Relaxed structures from a DFT study of CH3CH2CH2C adsorbed on Al-terminated Al3Ti(110)

They can include metastable forms and reference structures, such as a clean host or a free molecule. Learned potentials proposed many of the starting structures, and made any amorphous part.

A slab (Al66C4H7Ti18), relaxed in rev-vdW-DF2 with the first 48 atoms held:
95
Lattice="10.842 0 0 -2.7105 12.9145 0 0 0 27.5" pbc="T T F"
Al 1.355 2.152 6
Al 4.066 2.152 6
Al 6.776 2.152 6
Al 9.487 2.152 6
Al -1.355 6.457 6
Al 1.355 6.457 6
Al 4.066 6.457 6
Al 6.776 6.457 6
Al -1.355 10.762 6
Al 1.355 10.762 6
Al 4.066 10.762 6
Al 6.776 10.762 6
Al 0 0 7.355
Ti 2.711 0 7.355
Al 5.421 0 7.355
Ti 8.132 0 7.355
Ti 0 4.305 7.355
Al 2.71 4.305 7.355
Ti 5.421 4.305 7.355
Al 8.132 4.305 7.355
Al 0 8.61 7.355
Ti 2.711 8.61 7.355
Al 5.421 8.61 7.355
Ti 8.131 8.61 7.355
Al 1.355 2.152 8.71
Al 4.066 2.152 8.71
Al 6.776 2.152 8.71
Al 9.487 2.152 8.71
Al -1.355 6.457 8.71
Al 1.355 6.457 8.71
Al 4.066 6.457 8.71
Al 6.776 6.457 8.71
Al -1.355 10.762 8.71
Al 1.355 10.762 8.71
Al 4.066 10.762 8.71
Al 6.776 10.762 8.71
Ti 0 0 10.066
Al 2.711 0 10.066
Ti 5.421 0 10.066
Al 8.132 0 10.066
Al 0 4.305 10.066
Ti 2.71 4.305 10.066
Al 5.421 4.305 10.066
Ti 8.132 4.305 10.066
Ti 0 8.61 10.066
Al 2.711 8.61 10.066
Ti 5.421 8.61 10.066
Al 8.131 8.61 10.066
Al 1.353 2.154 11.4
Al 4.068 2.151 11.428
Al 6.774 2.152 11.432
Al 9.49 2.154 11.399
Al 9.483 6.45 11.415
Al 1.359 6.451 11.417
Al 4.066 6.475 11.406
Al 6.776 6.474 11.405
Al -1.356 10.765 11.406
Al 1.355 10.765 11.407
Al 4.068 10.763 11.408
Al 6.778 10.761 11.406
Ti 2.709 0.01 12.775
Ti 8.136 0.011 12.78
Ti 0 4.315 12.776
Ti 2.709 8.629 12.791
Ti 8.135 8.622 12.78
Al 2.682 4.353 12.903
Al 8.161 4.352 12.899
Al 2.711 12.884 12.887
Al 0.002 0.007 12.953
Ti 5.421 4.227 12.958
Al 0 8.64 12.974
Al 5.423 8.632 12.959
Al 3.976 1.987 14.143
Al 6.87 1.986 14.143
Al 1.329 2.177 14.051
Al 9.52 2.178 14.05
Al -1.351 6.49 14.073
Al 1.355 6.49 14.076
Al 4.059 6.495 14.064
Al 6.785 6.5 14.061
Al -1.358 10.778 14.064
Al 1.347 10.78 14.068
Al 4.075 10.774 14.072
Al 6.784 10.772 14.063
C 5.421 3.219 14.772
C 5.442 3.708 16.217
H 6.188 4.524 16.304
H 4.685 0.912 16.538
H 4.466 4.184 16.452
H 6.749 2.228 17.106
C 5.753 2.666 17.306
C 4.72 1.551 17.438
H 3.709 1.961 17.595
H 4.951 0.89 18.286
H 5.84 3.196 18.27

A slab (Al66C4H7Ti18), relaxed in rev-vdW-DF2 with the first 48 atoms held:
95
Lattice="10.842 0 0 -2.7105 12.9145 0 0 0 27.5" pbc="T T F"
Al 1.355 2.152 6
Al 4.066 2.152 6
Al 6.776 2.152 6
Al 9.487 2.152 6
Al -1.355 6.457 6
Al 1.355 6.457 6
Al 4.066 6.457 6
Al 6.776 6.457 6
Al -1.355 10.762 6
Al 1.355 10.762 6
Al 4.066 10.762 6
Al 6.776 10.762 6
Al 0 0 7.355
Ti 2.711 0 7.355
Al 5.421 0 7.355
Ti 8.132 0 7.355
Ti 0 4.305 7.355
Al 2.71 4.305 7.355
Ti 5.421 4.305 7.355
Al 8.132 4.305 7.355
Al 0 8.61 7.355
Ti 2.711 8.61 7.355
Al 5.421 8.61 7.355
Ti 8.131 8.61 7.355
Al 1.355 2.152 8.71
Al 4.066 2.152 8.71
Al 6.776 2.152 8.71
Al 9.487 2.152 8.71
Al -1.355 6.457 8.71
Al 1.355 6.457 8.71
Al 4.066 6.457 8.71
Al 6.776 6.457 8.71
Al -1.355 10.762 8.71
Al 1.355 10.762 8.71
Al 4.066 10.762 8.71
Al 6.776 10.762 8.71
Ti 0 0 10.066
Al 2.711 0 10.066
Ti 5.421 0 10.066
Al 8.132 0 10.066
Al 0 4.305 10.066
Ti 2.71 4.305 10.066
Al 5.421 4.305 10.066
Ti 8.132 4.305 10.066
Ti 0 8.61 10.066
Al 2.711 8.61 10.066
Ti 5.421 8.61 10.066
Al 8.131 8.61 10.066
Al 1.355 2.156 11.406
Al 4.068 2.154 11.407
Al 6.777 2.152 11.406
Al 9.485 2.156 11.406
Al 1.357 6.456 11.432
Al 4.064 6.456 11.432
Al 6.779 6.458 11.4
Al 9.484 6.459 11.4
Al -1.351 10.755 11.416
Al 1.356 10.78 11.405
Al 4.066 10.779 11.405
Al 6.772 10.755 11.415
Ti 2.709 0.019 12.79
Ti 8.135 0.012 12.78
Ti -0.002 4.315 12.778
Ti 5.424 4.316 12.779
Ti 8.132 8.619 12.776
Al 2.711 4.275 12.888
Ti 2.711 8.535 12.949
Al -0.029 8.657 12.901
Al 5.451 8.656 12.898
Al -0.001 0.03 12.973
Al 5.423 0.022 12.96
Al 8.132 4.312 12.954
Al 1.348 2.17 14.068
Al 4.075 2.165 14.07
Al 6.783 2.162 14.063
Al 9.483 2.167 14.064
Al 1.266 6.29 14.149
Al 4.155 6.291 14.149
Al 6.806 6.483 14.053
Al 9.458 6.483 14.052
Al -1.356 10.794 14.075
Al 1.347 10.801 14.061
Al 4.073 10.801 14.061
Al 6.779 10.795 14.073
C 2.71 7.539 14.763
C 2.709 8.012 16.212
H 1.83 8.67 16.376
H 3.592 8.663 16.381
H 1.818 6.266 17.127
H 3.584 6.263 17.135
C 2.701 6.914 17.283
C 2.696 7.472 18.703
H 1.809 8.1 18.877
H 3.585 8.095 18.885
H 2.69 6.669 19.453

A slab (Al66C4H7Ti18), relaxed in rev-vdW-DF2 with the first 48 atoms held:
95
Lattice="10.842 0 0 -2.7105 12.9145 0 0 0 27.5" pbc="T T F"
Al 1.355 2.152 6
Al 4.066 2.152 6
Al 6.776 2.152 6
Al 9.487 2.152 6
Al -1.355 6.457 6
Al 1.355 6.457 6
Al 4.066 6.457 6
Al 6.776 6.457 6
Al -1.355 10.762 6
Al 1.355 10.762 6
Al 4.066 10.762 6
Al 6.776 10.762 6
Al 0 0 7.355
Ti 2.711 0 7.355
Al 5.421 0 7.355
Ti 8.132 0 7.355
Ti 0 4.305 7.355
Al 2.71 4.305 7.355
Ti 5.421 4.305 7.355
Al 8.132 4.305 7.355
Al 0 8.61 7.355
Ti 2.711 8.61 7.355
Al 5.421 8.61 7.355
Ti 8.131 8.61 7.355
Al 1.355 2.152 8.71
Al 4.066 2.152 8.71
Al 6.776 2.152 8.71
Al 9.487 2.152 8.71
Al -1.355 6.457 8.71
Al 1.355 6.457 8.71
Al 4.066 6.457 8.71
Al 6.776 6.457 8.71
Al -1.355 10.762 8.71
Al 1.355 10.762 8.71
Al 4.066 10.762 8.71
Al 6.776 10.762 8.71
Ti 0 0 10.066
Al 2.711 0 10.066
Ti 5.421 0 10.066
Al 8.132 0 10.066
Al 0 4.305 10.066
Ti 2.71 4.305 10.066
Al 5.421 4.305 10.066
Ti 8.132 4.305 10.066
Ti 0 8.61 10.066
Al 2.711 8.61 10.066
Ti 5.421 8.61 10.066
Al 8.131 8.61 10.066
Al 1.353 2.152 11.396
Al 4.069 2.154 11.443
Al 6.776 2.151 11.423
Al 9.49 2.154 11.401
Al 1.36 6.452 11.414
Al 4.066 6.474 11.402
Al 6.776 6.472 11.409
Al 9.484 6.451 11.415
Al -1.356 10.766 11.406
Al 1.355 10.765 11.407
Al 4.068 10.763 11.408
Al 6.778 10.761 11.406
Ti 2.71 0.011 12.783
Ti 8.136 0.01 12.78
Ti 0.004 4.315 12.777
Ti 2.711 8.627 12.791
Ti 8.137 8.621 12.781
Al 2.684 4.349 12.889
Al 8.164 4.354 12.899
Al 2.712 12.881 12.888
Al 0.002 0.005 12.954
Ti 5.423 4.225 12.971
Al 0.001 8.638 12.971
Al 5.427 8.632 12.957
Al 1.33 2.177 14.047
Al 6.869 1.989 14.125
Al 9.519 2.179 14.053
Al -1.348 6.49 14.075
Al 1.357 6.487 14.07
Al 4.062 6.497 14.056
Al 6.788 6.498 14.066
Al -1.357 10.775 14.065
Al 1.349 10.776 14.068
Al 4.077 10.771 14.069
Al 6.785 10.77 14.064
Al 3.983 1.982 14.169
C 5.426 3.227 14.782
C 5.528 3.669 16.244
H 3.722 4.855 16.22
H 6.23 4.526 16.311
H 5.96 2.877 16.887
H 3.502 3.23 16.868
C 4.194 4.092 16.87
C 4.351 4.64 18.285
H 4.998 5.531 18.292
H 3.379 4.927 18.713
H 4.805 3.893 18.954

A slab (Al66C4H7Ti18), relaxed in rev-vdW-DF2 with the first 48 atoms held:
95
Lattice="10.842 0 0 -2.7105 12.9145 0 0 0 27.5" pbc="T T F"
Al 1.355 2.152 6
Al 4.066 2.152 6
Al 6.776 2.152 6
Al 9.487 2.152 6
Al -1.355 6.457 6
Al 1.355 6.457 6
Al 4.066 6.457 6
Al 6.776 6.457 6
Al -1.355 10.762 6
Al 1.355 10.762 6
Al 4.066 10.762 6
Al 6.776 10.762 6
Al 0 0 7.355
Ti 2.711 0 7.355
Al 5.421 0 7.355
Ti 8.132 0 7.355
Ti 0 4.305 7.355
Al 2.71 4.305 7.355
Ti 5.421 4.305 7.355
Al 8.132 4.305 7.355
Al 0 8.61 7.355
Ti 2.711 8.61 7.355
Al 5.421 8.61 7.355
Ti 8.131 8.61 7.355
Al 1.355 2.152 8.71
Al 4.066 2.152 8.71
Al 6.776 2.152 8.71
Al 9.487 2.152 8.71
Al -1.355 6.457 8.71
Al 1.355 6.457 8.71
Al 4.066 6.457 8.71
Al 6.776 6.457 8.71
Al -1.355 10.762 8.71
Al 1.355 10.762 8.71
Al 4.066 10.762 8.71
Al 6.776 10.762 8.71
Ti 0 0 10.066
Al 2.711 0 10.066
Ti 5.421 0 10.066
Al 8.132 0 10.066
Al 0 4.305 10.066
Ti 2.71 4.305 10.066
Al 5.421 4.305 10.066
Ti 8.132 4.305 10.066
Ti 0 8.61 10.066
Al 2.711 8.61 10.066
Ti 5.421 8.61 10.066
Al 8.131 8.61 10.066
Al 1.356 2.157 11.407
Al 4.067 2.154 11.41
Al 6.777 2.153 11.408
Al 9.485 2.155 11.406
Al 1.355 6.46 11.417
Al 4.063 6.463 11.448
Al 6.778 6.456 11.392
Al 9.483 6.459 11.402
Al -1.352 10.754 11.417
Al 1.354 10.777 11.403
Al 4.067 10.777 11.395
Al 6.771 10.755 11.414
Ti 2.705 0.016 12.789
Ti 8.132 0.011 12.782
Ti -0.002 4.313 12.777
Ti 5.421 4.32 12.789
Ti 8.127 8.617 12.774
Al 2.709 4.274 12.9
Al 5.448 8.646 12.881
Al -0.032 8.652 12.904
Al -0.004 0.027 12.972
Al 5.419 0.023 12.964
Al 8.132 4.307 12.952
Ti 2.71 8.533 12.993
Al 6.807 6.475 14.037
Al 4.073 10.801 14.042
Al 1.345 2.165 14.067
Al 4.07 2.162 14.072
Al 6.778 2.162 14.067
Al 9.48 2.163 14.065
Al 1.261 6.3 14.106
Al 9.457 6.483 14.055
Al -1.363 10.792 14.076
Al 1.336 10.8 14.055
Al 6.775 10.789 14.07
Al 4.145 6.306 14.173
C 2.696 7.55 14.807
H 5.341 8.139 16.102
C 2.447 7.889 16.285
H 1.452 8.373 16.36
H 3.485 9.784 16.423
H 2.381 6.973 16.905
C 3.459 8.821 16.971
C 4.871 8.263 17.092
H 4.872 7.281 17.592
H 5.517 8.938 17.673
H 3.066 9.055 17.975

A slab (Al66C4H7Ti18), relaxed in rev-vdW-DF2 with the first 48 atoms held:
95
Lattice="10.842 0 0 -2.7105 12.9145 0 0 0 27.5" pbc="T T F"
Al 1.355 2.152 6
Al 4.066 2.152 6
Al 6.776 2.152 6
Al 9.487 2.152 6
Al -1.355 6.457 6
Al 1.355 6.457 6
Al 4.066 6.457 6
Al 6.776 6.457 6
Al -1.355 10.762 6
Al 1.355 10.762 6
Al 4.066 10.762 6
Al 6.776 10.762 6
Al 0 0 7.355
Ti 2.711 0 7.355
Al 5.421 0 7.355
Ti 8.132 0 7.355
Ti 0 4.305 7.355
Al 2.71 4.305 7.355
Ti 5.421 4.305 7.355
Al 8.132 4.305 7.355
Al 0 8.61 7.355
Ti 2.711 8.61 7.355
Al 5.421 8.61 7.355
Ti 8.131 8.61 7.355
Al 1.355 2.152 8.71
Al 4.066 2.152 8.71
Al 6.776 2.152 8.71
Al 9.487 2.152 8.71
Al -1.355 6.457 8.71
Al 1.355 6.457 8.71
Al 4.066 6.457 8.71
Al 6.776 6.457 8.71
Al -1.355 10.762 8.71
Al 1.355 10.762 8.71
Al 4.066 10.762 8.71
Al 6.776 10.762 8.71
Ti 0 0 10.066
Al 2.711 0 10.066
Ti 5.421 0 10.066
Al 8.132 0 10.066
Al 0 4.305 10.066
Ti 2.71 4.305 10.066
Al 5.421 4.305 10.066
Ti 8.132 4.305 10.066
Ti 0 8.61 10.066
Al 2.711 8.61 10.066
Ti 5.421 8.61 10.066
Al 8.131 8.61 10.066
Al 4.059 2.143 11.383
Al 6.77 2.138 11.386
Al 1.36 2.156 11.414
Al 9.496 2.152 11.402
Al -1.346 6.455 11.396
Al 1.364 6.454 11.414
Al 4.063 6.467 11.395
Al 6.773 6.473 11.377
Al -1.354 10.754 11.41
Al 1.359 10.76 11.407
Al 4.074 10.763 11.407
Al 6.784 10.771 11.408
Ti 8.131 0.025 12.794
Ti 0.045 4.306 12.777
Ti 2.707 8.628 12.771
Ti 8.13 8.579 12.792
Ti -0.007 12.896 12.771
Ti 5.502 4.306 12.89
Al 8.256 4.308 12.858
Al 5.403 8.658 12.948
Al 2.739 4.306 12.991
Al 0.002 8.627 12.954
Al 2.696 12.885 12.957
Al 8.132 12.898 12.962
Al 4.021 2.069 14.015
Al -1.308 6.488 14.044
Al 4.031 6.539 14.038
Al 6.761 6.485 14.047
Al 1.358 2.148 14.063
Al 6.778 2.135 14.054
Al 9.531 2.126 14.052
Al 1.365 6.462 14.062
Al -1.368 10.754 14.066
Al 1.344 10.759 14.067
Al 4.059 10.782 14.069
Al 6.771 10.756 14.069
C 6.793 4.305 14.426
C 7.237 4.406 15.896
H 8.315 4.172 16.001
H 4.434 4.04 16.16
H 7.143 5.456 16.262
H 6.43 2.487 16.539
C 6.431 3.543 16.886
C 5 4.018 17.106
H 4.989 5.04 17.519
H 4.465 3.363 17.808
H 6.975 3.531 17.846
